Relaxed structures: P-3m1 La2O2S(0001) on P6322 BaAl2O4(10-10)

7 cells of La2O2S(0001) on 2 of BaAl2O4(10-10), with [1-540] along [1-21-3]; the film is strained by −3.1% and −4.3% in the plane and +3.3% along its normal. The learned potential PET-MAD placed the film on the substrate, for up to three pairs of terminations. DFT then relaxed up to 6 Å on each side of the interface, with the rest of the substrate held and the rest of the film rigid, and the same atoms of each slab alone.

The interface (40 Al, 20 Ba, 42 La, 122 O and 21 S atoms), relaxed in r2SCAN+rVV10:
245
Lattice="5.1834 8.8667 0 -5.1834 8.8667 0 0 0 56" pbc="T T F"
O 1.029 4.288 6.926
O -1.03 9.014 6.932
O 4.153 9.014 6.932
O 1.029 13.155 6.926
Ba -2.591 11.085 7.043
Ba 2.593 11.085 7.043
Ba -2.59 6.656 7.164
Ba 2.594 6.656 7.164
O 0 6.649 8.192
O 0 15.515 8.192
Al 0.137 4.872 8.281
Al -0.135 8.427 8.284
Al 0.137 13.738 8.281
Al -0.135 17.294 8.284
O -1.553 4.395 8.479
O -3.629 8.903 8.483
O 1.555 8.903 8.483
O -1.553 13.262 8.479
O 1.014 4.578 9.8
O -1.015 8.718 9.8
O 4.169 8.718 9.8
O 1.014 13.444 9.8
Al -2.647 9.329 9.879
Al 2.536 9.329 9.879
O -2.589 11.083 9.852
O 2.595 11.083 9.852
Al -2.535 12.838 9.877
Al 2.648 12.838 9.877
Ba 0 6.651 11.332
Ba 0 15.517 11.332
Ba 0 2.219 11.38
O -1.786 4.4 11.394
O -3.4 8.9 11.394
O 1.783 8.9 11.394
Ba 0 11.086 11.38
O -1.786 13.267 11.394
O 0.911 4.433 12.945
Al -2.592 4.911 12.862
Al 2.592 4.911 12.862
O -2.592 6.65 12.862
O 2.592 6.65 12.862
Al -2.592 8.389 12.862
Al 2.592 8.389 12.862
O -0.911 8.867 12.945
O 4.272 8.867 12.945
O 0.911 13.3 12.945
O -1.68 4.433 14.276
O -3.503 8.867 14.276
O 1.68 8.867 14.276
O -1.68 13.3 14.276
Al 0 0.477 14.359
O 0 2.217 14.359
Al 0 3.956 14.359
Al 0 9.344 14.359
O 0 11.083 14.359
Al 0 12.822 14.359
O 0.769 4.433 15.855
Ba -2.592 6.65 15.855
Ba 2.592 6.65 15.855
O -0.769 8.867 15.855
O 4.415 8.867 15.855
Ba -2.592 11.083 15.855
Ba 2.592 11.083 15.855
O 0.769 13.3 15.855
O -1.68 4.433 17.434
Al 0 4.911 17.351
O 0 6.65 17.351
Al 0 8.389 17.351
O -3.503 8.867 17.434
O 1.68 8.867 17.434
O -1.68 13.3 17.434
Al 0 13.777 17.351
O 0 15.517 17.351
Al 0 17.256 17.351
O 0.911 4.433 18.765
O -0.911 8.867 18.765
O 4.272 8.867 18.765
Al -2.592 9.344 18.848
Al 2.592 9.344 18.848
O -2.592 11.083 18.848
O 2.592 11.083 18.848
Al -2.592 12.822 18.848
Al 2.592 12.822 18.848
O 0.911 13.3 18.765
Ba 0 2.217 20.344
O -1.823 4.433 20.344
Ba 0 6.65 20.344
O -3.361 8.867 20.344
O 1.823 8.867 20.344
Ba 0 11.083 20.344
O -1.823 13.3 20.344
Ba 0 15.517 20.344
Al -2.592 4.911 21.84
Al 2.592 4.911 21.84
O -2.592 6.65 21.84
O 2.592 6.65 21.84
Al -2.592 8.389 21.84
Al 2.592 8.389 21.84
O 0.911 4.433 21.922
O -0.911 8.867 21.922
O 4.272 8.867 21.922
O 0.911 13.3 21.922
O -3.526 8.897 23.221
O 0.018 11.067 23.211
Al -0.022 0.505 23.338
Al -0.011 4.018 23.349
O -1.72 4.394 23.259
O 1.683 8.846 23.267
Al 0.002 9.333 23.346
O -1.644 13.31 23.265
O 0.028 2.256 23.406
Al 0.037 12.796 23.39
Ba -2.597 11.052 24.631
O 0.796 4.809 24.668
Ba -2.676 6.678 24.694
Ba 2.656 6.672 24.816
O 4.347 8.827 24.786
O -0.797 8.952 24.846
Ba 2.593 11.021 24.776
O 0.736 13.022 25.01
O 0.176 15.394 26.004
Al 0.064 5.144 26.238
O -3.576 8.941 26.237
Al 0.034 17.111 26.195
O -0.798 6.657 26.331
O -0.977 3.76 26.447
Al -0.331 8.351 26.452
O 1.436 8.427 26.563
Al 0.44 13.768 26.619
O 1.468 5.477 27.248
O -3.157 11.488 27.27
O -0.968 13.295 27.542
O 4.289 8.549 27.621
Al -2.919 9.79 27.58
Al 2.602 8.995 27.684
O -1.253 9.251 27.691
O 2.468 10.722 27.712
Al 3.112 12.329 27.721
Al -2.662 13.073 27.717
O 1.826 13.504 27.716
O -3.594 9.608 29.243
O -1.384 3.51 29.38
O 2.459 8.491 29.395
O 2.281 4.376 29.499
O -0.75 7.084 29.594
O 0.609 15.023 29.635
O 0.057 11.015 29.776
La -2.377 5.62 30.043
La 1.352 6.57 29.998
La -0.193 16.964 29.953
La -0.626 13.128 30.118
La 0.742 2.833 30.178
La -1.332 9.248 30.172
La 2.147 10.65 30.306
S -0.044 5.005 32.08
S 3.612 6.37 32.059
S -3.026 7.658 32.107
S 4.427 10.128 32.114
S -2.257 11.395 32.123
S 0.757 8.818 32.168
S 1.493 12.753 32.169
La -1.507 3.396 34.141
La 2.188 4.656 34.1
La -0.78 7.182 34.105
La 2.926 8.443 34.128
La -3.723 9.72 34.123
La -0.034 10.988 34.127
La 0.699 14.81 34.111
O 0.698 2.973 34.796
O -2.264 5.507 34.796
O 1.439 6.773 34.796
O -1.523 9.307 34.796
O 2.179 10.573 34.796
O -0.783 13.107 34.796
O -0.042 16.907 34.796
O -1.512 3.387 36.613
O 2.191 4.653 36.613
O -0.771 7.187 36.613
O 2.931 8.454 36.613
O -3.733 9.72 36.613
O -0.031 10.987 36.613
O 0.71 14.787 36.613
La 0.704 2.97 37.289
La -2.258 5.503 37.289
La 1.444 6.77 37.289
La -1.517 9.303 37.289
La 2.185 10.57 37.289
La -0.777 13.103 37.289
La -0.036 16.903 37.289
S -0.035 5.08 39.285
S 3.668 6.347 39.285
S -2.997 7.613 39.285
S 0.706 8.88 39.285
S 4.408 10.147 39.285
S -2.256 11.413 39.285
S 1.446 12.68 39.285
La -1.515 3.391 41.283
La 2.187 4.657 41.283
La -0.775 7.191 41.283
La 2.928 8.457 41.283
La -3.737 9.724 41.283
La -0.034 10.991 41.283
La 0.706 14.791 41.283
O 0.698 2.973 41.959
O -2.264 5.507 41.959
O 1.439 6.773 41.959
O -1.523 9.307 41.959
O 2.179 10.573 41.959
O -0.783 13.107 41.959
O -0.042 16.907 41.959
O -1.512 3.387 43.776
O 2.191 4.653 43.776
O -0.771 7.187 43.776
O 2.931 8.454 43.776
O -3.733 9.72 43.776
O -0.031 10.987 43.776
O 0.71 14.787 43.776
La 0.698 2.969 44.447
La -2.264 5.503 44.447
La 1.438 6.769 44.447
La -1.524 9.303 44.447
La 2.179 10.569 44.447
La -0.783 13.103 44.447
La -0.043 16.903 44.447
S -0.041 5.085 46.45
S 3.661 6.352 46.45
S -3.003 7.618 46.45
S 0.699 8.885 46.45
S 4.401 10.152 46.45
S -2.263 11.418 46.45
S 1.44 12.685 46.45
La -1.523 3.396 48.46
La 2.18 4.663 48.46
La -0.783 7.196 48.46
La 2.92 8.463 48.46
La -3.744 9.729 48.46
La -0.042 10.996 48.46
La 0.698 14.796 48.46
O 0.693 2.977 49.095
O -2.269 5.511 49.095
O 1.433 6.777 49.095
O -1.528 9.311 49.095
O 2.174 10.577 49.095
O -0.788 13.111 49.095
O -0.048 16.911 49.095

The strained slab of P-3m1 La2O2S(0001) alone (42 La, 42 O and 21 S atoms), relaxed in r2SCAN+rVV10:
105
Lattice="5.1834 8.8667 0 -5.1834 8.8667 0 0 0 33.6" pbc="T T F"
O -1.503 3.382 6.999
O 2.2 4.648 6.999
O -0.762 7.181 6.999
O 2.94 8.448 6.999
O -3.724 9.715 6.999
O -0.022 10.981 6.999
O 0.718 14.781 6.999
La 0.712 2.964 7.639
La -2.25 5.498 7.639
La 1.452 6.764 7.639
La -1.509 9.298 7.639
La 2.193 10.564 7.639
La -0.769 13.098 7.639
La -0.028 16.898 7.639
S -0.029 5.076 9.634
S 3.673 6.343 9.634
S -2.991 7.61 9.634
S 0.711 8.876 9.634
S 4.413 10.143 9.634
S -2.251 11.409 9.634
S 1.452 12.676 9.634
La -1.513 3.389 11.631
La 2.19 4.656 11.631
La -0.772 7.189 11.631
La 2.93 8.456 11.631
La -3.734 9.722 11.631
La -0.032 10.989 11.631
La 0.709 14.789 11.631
O 0.701 2.973 12.311
O -2.261 5.506 12.311
O 1.441 6.773 12.311
O -1.521 9.306 12.311
O 2.182 10.573 12.311
O -0.78 13.106 12.311
O -0.04 16.906 12.311
O -1.509 3.386 14.128
O 2.193 4.653 14.128
O -0.769 7.186 14.128
O 2.934 8.453 14.128
O -3.731 9.72 14.128
O -0.028 10.986 14.128
O 0.712 14.786 14.128
La 0.706 2.969 14.804
La -2.255 5.503 14.804
La 1.447 6.769 14.804
La -1.515 9.303 14.804
La 2.187 10.569 14.804
La -0.775 13.103 14.804
La -0.034 16.903 14.804
S -0.032 5.08 16.8
S 3.67 6.346 16.8
S -2.994 7.613 16.8
S 0.708 8.88 16.8
S 4.41 10.146 16.8
S -2.254 11.413 16.8
S 1.449 12.68 16.8
La -1.513 3.39 18.798
La 2.189 4.657 18.798
La -0.772 7.19 18.798
La 2.93 8.457 18.798
La -3.734 9.724 18.798
La -0.032 10.99 18.798
La 0.708 14.79 18.798
O 0.701 2.973 19.473
O -2.261 5.506 19.473
O 1.441 6.773 19.473
O -1.521 9.306 19.473
O 2.182 10.573 19.473
O -0.78 13.106 19.473
O -0.04 16.906 19.473
O -1.509 3.386 21.29
O 2.193 4.653 21.29
O -0.769 7.186 21.29
O 2.934 8.453 21.29
O -3.731 9.72 21.29
O -0.028 10.986 21.29
O 0.712 14.786 21.29
La 0.7 2.969 21.962
La -2.262 5.502 21.962
La 1.441 6.769 21.962
La -1.521 9.302 21.962
La 2.181 10.569 21.962
La -0.781 13.102 21.962
La -0.04 16.902 21.962
S -0.039 5.085 23.965
S 3.663 6.351 23.965
S -3.001 7.618 23.965
S 0.702 8.885 23.965
S 4.404 10.151 23.965
S -2.26 11.418 23.965
S 1.442 12.685 23.965
La -1.521 3.396 25.974
La 2.182 4.662 25.974
La -0.78 7.196 25.974
La 2.922 8.462 25.974
La -3.742 9.729 25.974
La -0.04 10.995 25.974
La 0.701 14.796 25.974
O 0.695 2.977 26.61
O -2.267 5.51 26.61
O 1.436 6.777 26.61
O -1.526 9.31 26.61
O 2.176 10.577 26.61
O -0.786 13.11 26.61
O -0.045 16.91 26.61

The interface (40 Al, 20 Ba, 42 La, 122 O and 21 S atoms), relaxed in r2SCAN+rVV10:
245
Lattice="5.1834 8.8667 0 -5.1834 8.8667 0 0 0 56" pbc="T T F"
O 0.01 6.65 6.58
O 0.01 15.516 6.58
O -1.655 4.227 6.731
O -3.524 9.083 6.729
O 1.659 9.083 6.729
O -1.655 13.094 6.731
Al -0.186 5.011 6.891
Al 0.196 8.29 6.895
Al -0.186 13.877 6.891
Al 0.196 17.156 6.895
O 0.925 4.395 8.022
O -0.921 8.896 8.024
O 4.262 8.896 8.024
O 0.925 13.262 8.022
Al -2.591 9.407 8.15
Al 2.592 9.407 8.15
Al -2.585 12.759 8.15
Al 2.598 12.759 8.15
O -2.585 11.083 8.626
O 2.599 11.083 8.626
Ba 0.003 2.218 9.643
O -1.822 4.617 9.584
O -3.358 8.683 9.582
O 1.825 8.683 9.582
Ba 0.003 11.084 9.643
O -1.822 13.484 9.584
Ba -0.001 6.651 9.856
Ba -0.001 15.518 9.856
Al -2.584 4.919 11.13
Al 2.599 4.919 11.13
Al -2.598 8.382 11.13
Al 2.585 8.382 11.13
O 0.919 4.433 11.215
O -0.918 8.867 11.214
O 4.266 8.867 11.214
O 0.919 13.3 11.215
O -2.59 6.651 11.283
O 2.593 6.651 11.283
O -1.68 4.433 12.544
O -3.503 8.867 12.544
O 1.68 8.867 12.544
O -1.68 13.3 12.544
Al 0 0.477 12.627
O 0 2.217 12.627
Al 0 3.956 12.627
Al 0 9.344 12.627
O 0 11.083 12.627
Al 0 12.822 12.627
O 0.769 4.433 14.123
Ba -2.592 6.65 14.123
Ba 2.592 6.65 14.123
O -0.769 8.867 14.123
O 4.415 8.867 14.123
Ba -2.592 11.083 14.123
Ba 2.592 11.083 14.123
O 0.769 13.3 14.123
Al 0 4.911 15.619
O 0 6.65 15.619
Al 0 8.389 15.619
Al 0 13.777 15.619
O 0 15.517 15.619
Al 0 17.256 15.619
O -1.68 4.433 15.702
O -3.503 8.867 15.702
O 1.68 8.867 15.702
O -1.68 13.3 15.702
O 0.911 4.433 17.033
O -0.911 8.867 17.033
O 4.272 8.867 17.033
O 0.911 13.3 17.033
Al -2.592 9.344 17.116
Al 2.592 9.344 17.116
O -2.592 11.083 17.116
O 2.592 11.083 17.116
Al -2.592 12.822 17.116
Al 2.592 12.822 17.116
Ba 0 2.217 18.612
O -1.823 4.433 18.612
Ba 0 6.65 18.612
O -3.361 8.867 18.612
O 1.823 8.867 18.612
Ba 0 11.083 18.612
O -1.823 13.3 18.612
Ba 0 15.517 18.612
Al -2.592 4.911 20.108
Al 2.592 4.911 20.108
O -2.592 6.65 20.108
O 2.592 6.65 20.108
Al -2.592 8.389 20.108
Al 2.592 8.389 20.108
O 0.911 4.433 20.191
O -0.911 8.867 20.191
O 4.272 8.867 20.191
O 0.911 13.3 20.191
O -1.68 4.433 21.522
O -3.503 8.867 21.522
O 1.68 8.867 21.522
O -1.68 13.3 21.522
Al 0 0.477 21.605
O 0 2.217 21.605
Al 0 3.956 21.605
Al 0 9.344 21.605
O 0 11.083 21.605
Al 0 12.822 21.605
Ba -2.645 6.675 23.02
O 4.388 8.809 23.045
O 0.733 4.491 23.099
Ba 2.592 6.631 23.116
O -0.753 8.893 23.126
O 0.795 13.254 23.11
Ba 2.555 10.999 23.174
Ba -2.556 11.117 23.157
O 0.196 15.546 24.524
Al 0.049 17.281 24.515
Al -0.123 4.854 24.584
O -0.483 6.571 24.61
Al 0.101 13.802 24.615
Al -0.155 8.307 24.662
O -3.517 9.035 24.702
O -1.609 13.472 24.747
O -1.59 3.934 24.858
O 1.567 8.54 24.871
O 4.213 8.926 25.812
O 0.961 4.589 25.925
O -2.51 11.205 26.009
O -0.969 8.889 26.115
Al -2.562 12.969 26.139
O 0.96 13.299 26.063
Al -2.646 9.431 26.201
Al 2.516 9.098 26.261
Al 2.569 12.622 26.321
O 2.266 10.851 26.383
Ba -0.024 2.198 26.987
Ba 0.1 6.579 27.432
Ba -0.376 15.617 27.361
Ba -0.223 11.256 27.543
O -1.67 4.199 27.718
O 2.407 8.105 27.695
O -3.545 9.145 27.662
O -1.965 13.485 27.684
O -0.685 1.431 29.458
O 0.275 5.258 29.67
O -1.971 11.261 29.716
O 0.565 8.928 29.818
O 1.288 12.593 29.789
O -1.189 15.365 29.797
O -2.764 7.355 29.901
La -1.477 3.558 30.061
La 2.48 4.634 30.119
La 2.93 8.555 30.11
La -3.57 9.596 30.092
La 0.865 14.755 30.731
La -0.631 7.182 30.795
La 0.066 10.948 30.888
S 0.862 2.983 32.266
S 1.682 6.785 32.417
S 2.413 10.57 32.411
S 0.103 16.968 32.407
S -2.101 5.402 32.517
S -0.71 13.132 32.537
S -1.477 9.268 32.563
La -0.616 1.29 34.39
La 0.129 5.056 34.425
La -2.875 7.602 34.486
La 0.859 8.866 34.471
La -2.152 11.416 34.462
La 1.59 12.659 34.492
La -1.377 15.236 34.457
O -1.384 3.393 35.132
O 2.318 4.659 35.132
O -0.643 7.192 35.132
O 3.059 8.459 35.132
O -3.606 9.726 35.132
O 0.097 10.992 35.132
O 0.837 14.792 35.132
O -0.632 1.273 36.949
O 0.109 5.073 36.949
O -2.853 7.606 36.949
O 0.849 8.873 36.949
O -2.113 11.406 36.949
O 1.589 12.673 36.949
O -1.373 15.206 36.949
La -1.378 3.389 37.626
La 2.324 4.656 37.626
La -0.638 7.189 37.626
La 3.065 8.456 37.626
La -3.6 9.722 37.626
La 0.103 10.989 37.626
La 0.843 14.789 37.626
S 0.845 2.966 39.622
S -2.117 5.499 39.622
S 1.585 6.766 39.622
S -1.377 9.299 39.622
S 2.326 10.566 39.622
S -0.636 13.099 39.622
S 0.104 16.899 39.622
La -0.636 1.277 41.619
La 0.105 5.077 41.619
La -2.857 7.61 41.619
La 0.845 8.877 41.619
La -2.117 11.41 41.619
La 1.586 12.677 41.619
La -1.376 15.21 41.619
O -1.384 3.393 42.295
O 2.318 4.659 42.295
O -0.643 7.192 42.295
O 3.059 8.459 42.295
O -3.606 9.726 42.295
O 0.097 10.992 42.295
O 0.837 14.792 42.295
O -0.632 1.273 44.112
O 0.109 5.073 44.112
O -2.853 7.606 44.112
O 0.849 8.873 44.112
O -2.113 11.406 44.112
O 1.589 12.673 44.112
O -1.373 15.206 44.112
La -1.385 3.389 44.784
La 2.318 4.655 44.784
La -0.644 7.189 44.784
La 3.058 8.455 44.784
La -3.606 9.722 44.784
La 0.096 10.989 44.784
La 0.837 14.789 44.784
S 0.838 2.971 46.786
S -2.124 5.504 46.786
S 1.579 6.771 46.786
S -1.383 9.304 46.786
S 2.319 10.571 46.786
S -0.643 13.104 46.786
S 0.098 16.904 46.786
La -0.643 1.282 48.796
La 0.097 5.082 48.796
La -2.865 7.615 48.796
La 0.838 8.882 48.796
La -2.124 11.415 48.796
La 1.578 12.682 48.796
La -1.384 15.215 48.796
O -1.389 3.397 49.431
O 2.313 4.663 49.431
O -0.649 7.196 49.431
O 3.054 8.463 49.431
O -3.611 9.73 49.431
O 0.092 10.996 49.431
O 0.832 14.796 49.431
